Relaxed structures from a DFT study of H2S adsorbed on bare rutile TiO2(110)

They can include metastable forms and reference structures, such as a clean host or a free molecule. Learned potentials proposed many of the starting structures, and made any amorphous part.

A slab (H14O78STi36), relaxed in r2SCAN+rVV10 with the first 54 atoms held:
129
Lattice="10.9719 0 0 3.3121 10.4601 0 0 0 27" pbc="T T F"
H 0.693 0.504 5
H 3.074 2.247 5
H 5.455 3.991 5
H 7.835 5.734 5
H 10.216 7.477 5
H 12.597 9.221 5
H 6.201 1.511 5.433
O 2.484 1.582 5.391
O 4.865 3.325 5.391
H 8.581 3.255 5.433
H 10.962 4.998 5.433
O 7.245 5.068 5.391
H 2.371 6.741 5.433
O 9.626 6.812 5.391
H 4.751 8.485 5.433
O 12.007 8.555 5.391
H 7.132 10.228 5.433
O 3.415 10.299 5.391
O 6.676 0.872 6.001
O 9.057 2.615 6.001
O 11.438 4.358 6.001
O 2.846 6.102 6.001
O 5.227 7.845 6.001
O 7.608 9.588 6.001
Ti 0 0 7.27
Ti 5.486 0 7.27
O 9.032 0.152 7.27
O 4.321 1.591 7.27
Ti 2.381 1.743 7.27
Ti 7.867 1.743 7.27
O 11.413 1.895 7.27
O 6.701 3.335 7.27
Ti 4.761 3.487 7.27
Ti 10.247 3.487 7.27
O 2.821 3.639 7.27
O 9.082 5.078 7.27
Ti 1.656 5.23 7.27
Ti 7.142 5.23 7.27
O 5.202 5.382 7.27
O 11.463 6.821 7.27
Ti 4.037 6.973 7.27
Ti 9.523 6.973 7.27
O 7.583 7.125 7.27
O 2.871 8.565 7.27
Ti 6.417 8.717 7.27
Ti 11.903 8.717 7.27
O 9.963 8.869 7.27
O 5.252 10.308 7.27
O 6.676 0.872 8.538
O 9.057 2.615 8.538
O 11.438 4.358 8.538
O 2.846 6.102 8.538
O 5.227 7.845 8.538
O 7.608 9.588 8.538
O 2.391 1.723 9.308
O 4.784 3.475 9.302
O 7.163 5.217 9.308
O 9.541 6.959 9.302
O 11.934 8.712 9.306
O 3.333 10.448 9.315
Ti 3.596 2.574 10.445
Ti 10.761 7.82 10.443
Ti 1.211 0.823 10.503
O 2.432 4.179 10.546
Ti 5.988 4.32 10.467
O 4.814 5.921 10.547
Ti 8.373 6.068 10.467
O 7.196 7.666 10.547
O 9.575 9.41 10.546
Ti 13.151 9.566 10.501
O 8.642 0.695 10.558
O 4.74 1.028 10.559
O 11.023 2.439 10.561
O 7.119 2.773 10.562
O 9.501 4.518 10.561
O 11.884 6.261 10.558
O 3.292 8 10.569
O 5.673 9.744 10.568
Ti 6.705 0.841 10.683
Ti 9.087 2.583 10.685
Ti 11.466 4.33 10.683
Ti 2.876 6.07 10.678
Ti 5.26 7.811 10.681
Ti 7.638 9.559 10.679
O 2.408 1.742 11.834
O 4.776 3.48 11.842
O 7.156 5.224 11.846
O 9.537 6.968 11.841
O 11.906 8.706 11.832
O 3.327 10.452 11.866
O 6.692 0.856 12.531
O 9.067 2.608 12.53
O 11.457 4.354 12.529
O 2.871 6.074 12.526
O 5.259 7.815 12.526
O 7.633 9.565 12.528
Ti 2.404 1.732 13.624
Ti 4.777 3.475 13.633
Ti 7.158 5.22 13.639
Ti 9.539 6.964 13.632
Ti 11.921 8.695 13.62
Ti 0.004 0.002 13.739
O 9.058 0.089 13.947
O 11.473 1.866 13.916
O 2.845 8.569 13.908
O 5.265 10.346 13.929
O 4.317 1.623 13.956
Ti 7.877 1.738 14.009
O 6.692 3.364 13.967
Ti 10.262 3.482 14.008
O 2.876 3.591 13.968
O 9.067 5.104 13.965
Ti 1.674 5.213 14.011
O 5.252 5.332 13.973
O 11.446 6.844 13.957
Ti 4.051 6.953 13.994
O 7.626 7.071 13.974
Ti 6.442 8.706 13.998
O 10.005 8.811 13.968
Ti 8.82 10.446 14.012
O 6.697 0.857 15.08
O 9.092 2.579 15.076
O 11.456 4.343 15.077
O 2.861 6.104 15.074
O 5.217 7.866 15.078
O 7.617 9.579 15.075
H 4.151 9.186 16.361
S 3.554 10.401 16.444
H 13.339 9.896 16.822

A slab (H14O78STi36), relaxed in r2SCAN+rVV10 with the first 54 atoms held:
129
Lattice="10.9719 0 0 3.3121 10.4601 0 0 0 27" pbc="T T F"
H 0.693 0.504 5
H 3.074 2.247 5
H 5.455 3.991 5
H 7.835 5.734 5
H 10.216 7.477 5
H 12.597 9.221 5
H 6.201 1.511 5.433
O 2.484 1.582 5.391
O 4.865 3.325 5.391
H 8.581 3.255 5.433
H 10.962 4.998 5.433
O 7.245 5.068 5.391
H 2.371 6.741 5.433
O 9.626 6.812 5.391
H 4.751 8.485 5.433
O 12.007 8.555 5.391
H 7.132 10.228 5.433
O 3.415 10.299 5.391
O 6.676 0.872 6.001
O 9.057 2.615 6.001
O 11.438 4.358 6.001
O 2.846 6.102 6.001
O 5.227 7.845 6.001
O 7.608 9.588 6.001
Ti 0 0 7.27
Ti 5.486 0 7.27
O 9.032 0.152 7.27
O 4.321 1.591 7.27
Ti 2.381 1.743 7.27
Ti 7.867 1.743 7.27
O 11.413 1.895 7.27
O 6.701 3.335 7.27
Ti 4.761 3.487 7.27
Ti 10.247 3.487 7.27
O 2.821 3.639 7.27
O 9.082 5.078 7.27
Ti 1.656 5.23 7.27
Ti 7.142 5.23 7.27
O 5.202 5.382 7.27
O 11.463 6.821 7.27
Ti 4.037 6.973 7.27
Ti 9.523 6.973 7.27
O 7.583 7.125 7.27
O 2.871 8.565 7.27
Ti 6.417 8.717 7.27
Ti 11.903 8.717 7.27
O 9.963 8.869 7.27
O 5.252 10.308 7.27
O 6.676 0.872 8.538
O 9.057 2.615 8.538
O 11.438 4.358 8.538
O 2.846 6.102 8.538
O 5.227 7.845 8.538
O 7.608 9.588 8.538
O 2.391 1.723 9.307
O 4.784 3.476 9.302
O 7.163 5.217 9.308
O 9.542 6.959 9.302
O 11.934 8.712 9.307
O 3.332 10.447 9.315
Ti 3.599 2.571 10.444
Ti 10.762 7.819 10.445
Ti 1.211 0.821 10.501
O 2.433 4.18 10.546
Ti 5.988 4.322 10.467
O 4.814 5.921 10.547
Ti 8.375 6.067 10.467
O 7.196 7.665 10.547
O 9.576 9.41 10.546
Ti 13.15 9.566 10.503
O 8.641 0.695 10.56
O 4.739 1.028 10.557
O 11.023 2.439 10.558
O 7.119 2.773 10.562
O 9.502 4.518 10.562
O 11.883 6.259 10.559
O 3.293 8 10.568
O 5.674 9.744 10.569
Ti 6.705 0.842 10.682
Ti 9.087 2.584 10.685
Ti 11.469 4.327 10.683
Ti 2.875 6.07 10.679
Ti 5.259 7.811 10.681
Ti 7.64 9.555 10.677
O 2.403 1.748 11.832
O 4.775 3.48 11.841
O 7.157 5.224 11.846
O 9.537 6.967 11.842
O 11.909 8.7 11.834
O 3.328 10.453 11.866
O 6.685 0.858 12.529
O 9.071 2.61 12.53
O 11.459 4.346 12.531
O 2.871 6.077 12.528
O 5.256 7.812 12.526
O 7.638 9.563 12.526
Ti 2.408 1.728 13.62
Ti 4.778 3.476 13.632
Ti 7.158 5.22 13.639
Ti 9.541 6.963 13.633
Ti 11.919 8.699 13.624
Ti 0.008 0.005 13.739
O 9.053 0.093 13.917
O 11.477 1.859 13.948
O 2.844 8.571 13.929
O 5.268 10.342 13.907
O 4.316 1.622 13.957
Ti 7.879 1.736 14.007
O 6.692 3.365 13.965
Ti 10.261 3.483 14.009
O 2.876 3.59 13.968
O 9.068 5.104 13.967
Ti 1.674 5.213 14.012
O 5.253 5.332 13.974
O 11.446 6.842 13.955
Ti 4.051 6.954 13.998
O 7.627 7.071 13.973
Ti 6.445 8.706 13.993
O 10.005 8.811 13.968
Ti 8.822 10.447 14.011
O 6.697 0.857 15.077
O 9.092 2.579 15.076
O 11.457 4.342 15.08
O 2.864 6.098 15.075
O 5.221 7.869 15.078
O 7.613 9.584 15.074
H 4.29 9.278 16.348
S 3.316 10.216 16.444
H 0.851 0.73 16.816

A slab (H14O78STi36), relaxed in r2SCAN+rVV10 with the first 54 atoms held:
129
Lattice="10.9719 0 0 3.3121 10.4601 0 0 0 27" pbc="T T F"
H 0.693 0.504 5
H 3.074 2.247 5
H 5.455 3.991 5
H 7.835 5.734 5
H 10.216 7.477 5
H 12.597 9.221 5
H 6.201 1.511 5.433
O 2.484 1.582 5.391
O 4.865 3.325 5.391
H 8.581 3.255 5.433
H 10.962 4.998 5.433
O 7.245 5.068 5.391
H 2.371 6.741 5.433
O 9.626 6.812 5.391
H 4.751 8.485 5.433
O 12.007 8.555 5.391
H 7.132 10.228 5.433
O 3.415 10.299 5.391
O 6.676 0.872 6.001
O 9.057 2.615 6.001
O 11.438 4.358 6.001
O 2.846 6.102 6.001
O 5.227 7.845 6.001
O 7.608 9.588 6.001
Ti 0 0 7.27
Ti 5.486 0 7.27
O 9.032 0.152 7.27
O 4.321 1.591 7.27
Ti 2.381 1.743 7.27
Ti 7.867 1.743 7.27
O 11.413 1.895 7.27
O 6.701 3.335 7.27
Ti 4.761 3.487 7.27
Ti 10.247 3.487 7.27
O 2.821 3.639 7.27
O 9.082 5.078 7.27
Ti 1.656 5.23 7.27
Ti 7.142 5.23 7.27
O 5.202 5.382 7.27
O 11.463 6.821 7.27
Ti 4.037 6.973 7.27
Ti 9.523 6.973 7.27
O 7.583 7.125 7.27
O 2.871 8.565 7.27
Ti 6.417 8.717 7.27
Ti 11.903 8.717 7.27
O 9.963 8.869 7.27
O 5.252 10.308 7.27
O 6.676 0.872 8.538
O 9.057 2.615 8.538
O 11.438 4.358 8.538
O 2.846 6.102 8.538
O 5.227 7.845 8.538
O 7.608 9.588 8.538
O 2.391 1.724 9.308
O 4.783 3.477 9.302
O 7.161 5.219 9.308
O 9.54 6.96 9.302
O 11.934 8.712 9.307
O 3.333 10.448 9.315
Ti 3.597 2.574 10.445
Ti 10.76 7.821 10.443
Ti 1.21 0.825 10.503
O 2.432 4.18 10.548
Ti 5.986 4.323 10.467
Ti 8.372 6.069 10.467
O 9.576 9.411 10.547
Ti 13.149 9.569 10.501
O 8.641 0.695 10.558
O 4.739 1.028 10.557
O 11.023 2.439 10.557
O 7.119 2.774 10.558
O 9.501 4.518 10.558
O 4.813 5.921 10.551
O 11.883 6.259 10.557
O 7.195 7.666 10.551
O 3.292 8.001 10.569
O 5.674 9.744 10.572
Ti 6.703 0.843 10.678
Ti 9.086 2.586 10.682
Ti 11.468 4.33 10.679
Ti 2.874 6.073 10.683
Ti 5.258 7.813 10.685
Ti 7.638 9.558 10.682
O 2.404 1.747 11.834
O 4.777 3.479 11.842
O 7.157 5.223 11.846
O 9.539 6.966 11.842
O 11.91 8.7 11.832
O 3.328 10.451 11.867
O 6.687 0.863 12.526
O 9.068 2.613 12.526
O 11.454 4.348 12.528
O 2.866 6.08 12.531
O 5.253 7.815 12.53
O 7.64 9.567 12.529
Ti 2.4 1.738 13.624
Ti 4.778 3.474 13.633
Ti 7.161 5.217 13.639
Ti 9.542 6.96 13.632
Ti 11.911 8.709 13.62
Ti 3.34 10.43 13.739
O 9.053 0.092 13.916
O 11.477 1.862 13.936
O 2.844 8.575 13.941
O 5.268 10.341 13.908
O 4.316 1.623 13.96
Ti 7.876 1.73 13.994
O 6.694 3.363 13.965
Ti 10.269 3.481 13.999
O 2.875 3.592 13.963
O 9.068 5.101 13.966
Ti 1.674 5.222 14.012
O 5.253 5.33 13.975
O 11.445 6.844 13.96
Ti 4.059 6.952 14.009
O 7.629 7.069 13.973
Ti 6.442 8.699 14.008
O 10.005 8.812 13.965
Ti 8.812 10.449 14.011
O 6.704 0.855 15.074
O 9.096 2.568 15.078
O 11.454 4.34 15.075
O 2.861 6.095 15.08
O 5.225 7.86 15.076
O 7.621 9.58 15.077
S 11.022 0.213 16.445
H 10.039 1.142 16.366
H 13.502 9.69 16.828

A slab (H14O78STi36), relaxed in r2SCAN+rVV10 with the first 54 atoms held:
129
Lattice="10.9719 0 0 3.3121 10.4601 0 0 0 27" pbc="T T F"
H 0.693 0.504 5
H 3.074 2.247 5
H 5.455 3.991 5
H 7.835 5.734 5
H 10.216 7.477 5
H 12.597 9.221 5
H 6.201 1.511 5.433
O 2.484 1.582 5.391
O 4.865 3.325 5.391
H 8.581 3.255 5.433
H 10.962 4.998 5.433
O 7.245 5.068 5.391
H 2.371 6.741 5.433
O 9.626 6.812 5.391
H 4.751 8.485 5.433
O 12.007 8.555 5.391
H 7.132 10.228 5.433
O 3.415 10.299 5.391
O 6.676 0.872 6.001
O 9.057 2.615 6.001
O 11.438 4.358 6.001
O 2.846 6.102 6.001
O 5.227 7.845 6.001
O 7.608 9.588 6.001
Ti 0 0 7.27
Ti 5.486 0 7.27
O 9.032 0.152 7.27
O 4.321 1.591 7.27
Ti 2.381 1.743 7.27
Ti 7.867 1.743 7.27
O 11.413 1.895 7.27
O 6.701 3.335 7.27
Ti 4.761 3.487 7.27
Ti 10.247 3.487 7.27
O 2.821 3.639 7.27
O 9.082 5.078 7.27
Ti 1.656 5.23 7.27
Ti 7.142 5.23 7.27
O 5.202 5.382 7.27
O 11.463 6.821 7.27
Ti 4.037 6.973 7.27
Ti 9.523 6.973 7.27
O 7.583 7.125 7.27
O 2.871 8.565 7.27
Ti 6.417 8.717 7.27
Ti 11.903 8.717 7.27
O 9.963 8.869 7.27
O 5.252 10.308 7.27
O 6.676 0.872 8.538
O 9.057 2.615 8.538
O 11.438 4.358 8.538
O 2.846 6.102 8.538
O 5.227 7.845 8.538
O 7.608 9.588 8.538
O 2.391 1.723 9.307
O 4.784 3.477 9.302
O 7.162 5.219 9.308
O 9.541 6.96 9.302
O 11.934 8.712 9.307
O 3.332 10.447 9.315
Ti 3.598 2.572 10.444
Ti 10.761 7.819 10.445
Ti 1.209 0.825 10.5
O 2.431 4.179 10.546
Ti 5.989 4.321 10.467
Ti 8.373 6.069 10.467
O 9.575 9.411 10.548
Ti 13.151 9.564 10.503
O 8.642 0.696 10.557
O 4.74 1.029 10.557
O 11.023 2.439 10.558
O 7.119 2.774 10.559
O 9.501 4.518 10.558
O 4.814 5.922 10.551
O 11.883 6.26 10.557
O 7.196 7.667 10.551
O 3.292 8 10.572
O 5.673 9.744 10.569
Ti 6.706 0.839 10.68
Ti 9.086 2.584 10.682
Ti 11.467 4.331 10.678
Ti 2.877 6.069 10.683
Ti 5.26 7.812 10.685
Ti 7.636 9.56 10.682
O 2.407 1.742 11.832
O 4.776 3.479 11.841
O 7.157 5.223 11.846
O 9.538 6.966 11.842
O 11.905 8.705 11.834
O 3.329 10.452 11.866
O 6.691 0.86 12.528
O 9.065 2.611 12.526
O 11.454 4.353 12.526
O 2.868 6.071 12.529
O 5.258 7.818 12.53
O 7.633 9.57 12.531
Ti 2.397 1.742 13.62
Ti 4.779 3.473 13.632
Ti 7.16 5.218 13.639
Ti 9.541 6.963 13.633
Ti 11.914 8.705 13.624
Ti 3.342 10.435 13.738
O 9.055 0.089 13.937
O 11.474 1.866 13.916
O 2.846 8.568 13.908
O 5.262 10.346 13.94
O 4.315 1.624 13.96
Ti 7.877 1.73 13.999
O 6.694 3.363 13.966
Ti 10.268 3.482 13.994
O 2.874 3.59 13.966
O 9.068 5.102 13.965
Ti 1.673 5.222 14.011
O 5.253 5.33 13.973
O 11.445 6.844 13.959
Ti 4.057 6.954 14.008
O 7.628 7.07 13.976
Ti 6.442 8.698 14.009
O 10.003 8.812 13.964
Ti 8.811 10.449 14.013
O 6.7 0.859 15.075
O 9.1 2.571 15.078
O 11.456 4.335 15.074
O 2.861 6.095 15.077
O 5.224 7.86 15.076
O 7.62 9.582 15.08
S 10.767 0.023 16.447
H 10.173 1.238 16.373
H 0.981 0.524 16.833
